Relaxed point defects in TaZr3N4 (P-6m2)

Each is one defect in a periodic cell, named by the atoms that it adds and removes. Nearby atoms may have rearranged, and its site needn't be the most stable one. Unless it was free, the lattice is the bulk crystal's, which may come from another functional.

One N vacancy (N35Ta9Zr27), relaxed in r2SCAN:
71
Lattice="-9.4348 0 0 4.7174 -8.1708 0 0 0 10.8777" pbc="T T T"
Ta -3.077 -7.302 0.033
Ta 3.077 -7.302 0.033
Ta -4.717 -4.461 0.033
Ta -1.566 -4.536 0.002
Ta 1.566 -4.536 0.002
Ta 0 -1.823 0.002
N -1.516 -6.358 1.294
N 1.516 -6.358 1.294
N -6.315 -3.581 1.294
N -3.119 -3.581 1.294
N 0 -3.631 1.314
N -7.832 -0.955 1.294
N -1.603 -0.955 1.294
N -4.717 -0.908 1.316
Zr -4.717 -8.112 2.632
Zr -6.239 -5.477 2.632
Zr -3.196 -5.477 2.632
Zr -1.604 -8.153 2.715
Zr 1.604 -8.153 2.715
Zr 0 -5.456 2.729
Zr -4.717 -2.76 2.715
Zr -7.855 -2.719 2.729
Zr -1.58 -2.719 2.729
N -3.136 -7.268 4.021
N 0 -7.271 4.005
N 3.136 -7.268 4.021
N -4.717 -4.529 4.021
N -1.573 -4.54 4.002
N 1.573 -4.54 4.002
N -6.283 -1.812 4.005
N -3.152 -1.812 4.005
N 0 -1.815 4.002
Zr -4.717 -6.355 5.435
Zr -1.575 -6.355 5.44
Zr 1.575 -6.355 5.44
Zr -6.289 -3.634 5.44
Zr -3.146 -3.634 5.44
Zr -7.864 -0.906 5.44
Zr -4.717 -0.908 5.446
Zr -1.571 -0.906 5.44
Zr 0 -3.631 5.457
N -3.133 -7.27 6.869
N 0 -7.271 6.878
N 3.133 -7.27 6.869
N -4.717 -4.526 6.869
N -1.584 -4.546 6.879
N 1.584 -4.546 6.879
N -6.283 -1.812 6.878
N -3.152 -1.812 6.878
N 0 -1.802 6.879
Zr 0 -5.455 8.134
Zr -7.856 -2.72 8.134
Zr -1.579 -2.72 8.134
Zr -1.586 -8.163 8.171
Zr 1.586 -8.163 8.171
Zr -4.717 -8.139 8.173
Zr -6.263 -5.463 8.173
Zr -3.172 -5.463 8.173
Zr -4.717 -2.739 8.171
N -1.55 -6.307 9.555
N 1.55 -6.307 9.555
N -6.342 -3.636 9.555
N -3.092 -3.636 9.555
N 0 -3.631 9.566
N -7.892 -0.951 9.555
N -1.542 -0.951 9.555
N -4.717 -0.908 9.557
N -4.717 -6.355 9.687
Ta 0 -7.269 10.863
Ta -6.285 -1.813 10.863
Ta -3.15 -1.813 10.863
